Relaxed crystal structures

Rb4MgI6 (Im-3m), relaxed in r2SCAN+rVV10:
{"group": "Im-3m", "cell": {"a": 10.22}, "sites": [["Rb", "8c", 0.25, 0.25, 0.25], ["Mg", "2a", 0, 0, 0], ["I", "12e", 0.2921, 0, 0]]}

MgI2 (P-3m1), relaxed in r2SCAN+rVV10:
{"group": "P-3m1", "cell": {"a": 4.154, "c": 6.881}, "sites": [["Mg", "1a", 0, 0, 0], ["I", "2d", "1/3", "2/3", 0.2425]]}

RbI (Pm-3m), relaxed in r2SCAN+rVV10:
{"group": "Pm-3m", "cell": {"a": 4.368}, "sites": [["Rb", "1a", 0, 0, 0], ["I", "1b", 0.5, 0.5, 0.5]]}

RbI (Pm-3m), relaxed in r2SCAN:
{"group": "Pm-3m", "cell": {"a": 4.431}, "sites": [["Rb", "1a", 0, 0, 0], ["I", "1b", 0.5, 0.5, 0.5]]}

MgI2 (Pa-3), relaxed in r2SCAN+rVV10:
{"group": "Pa-3", "cell": {"a": 7.266}, "sites": [["Mg", "4a", 0, 0, 0], ["I", "8c", 0.3469, 0.3469, 0.3469]]}

MgI2 (Pbcn), relaxed in r2SCAN+rVV10:
{"group": "Pbcn", "cell": {"a": 6.667, "b": 8.293, "c": 7.252}, "sites": [["Mg", "4c", 0, 0.1324, 0.25], ["I", "8d", 0.2541, 0.3831, 0.4231]]}

RbI3 (Pnma), relaxed in r2SCAN+rVV10:
{"group": "Pnma", "cell": {"a": 10.741, "b": 6.557, "c": 9.733}, "sites": [["Rb", "4c", 0.8305, 0.25, 0.4729], ["I", "4c", 0.1572, 0.25, 0.3468], ["I", "4c", 0.3747, 0.25, 0.5443], ["I", "4c", 0.5772, 0.25, 0.7375]]}

MgI2 (Fd-3m), relaxed in r2SCAN+rVV10:
{"group": "Fd-3m", "origin": 2, "cell": {"a": 11.795}, "sites": [["Mg", "16d", 0.5, 0.5, 0.5], ["I", "32e", 0.2522, 0.2522, 0.2522]]}

RbMgI3 (Pnma), relaxed in r2SCAN+rVV10:
{"group": "Pnma", "cell": {"a": 10.207, "b": 4.373, "c": 16.588}, "sites": [["Rb", "4c", 0.4362, 0.25, 0.6734], ["Mg", "4c", 0.1605, 0.25, 0.4446], ["I", "4c", 0.172, 0.25, 1.0046], ["I", "4c", 0.2792, 0.25, 0.2911], ["I", "4c", 0.0254, 0.25, 0.6023]]}

MgI2 (Cmce), relaxed in r2SCAN+rVV10:
{"group": "Cmce", "cell": {"a": 4.168, "b": 7.164, "c": 14.021}, "sites": [["Mg", "4a", 0, 0, 0], ["I", "8f", 0, 0.166, 0.3809]]}

MgI2 (Fm-3m), relaxed in r2SCAN+rVV10:
{"group": "Fm-3m", "cell": {"a": 7.464}, "sites": [["Mg", "4a", 0, 0, 0], ["I", "8c", 0.25, 0.25, 0.25]]}
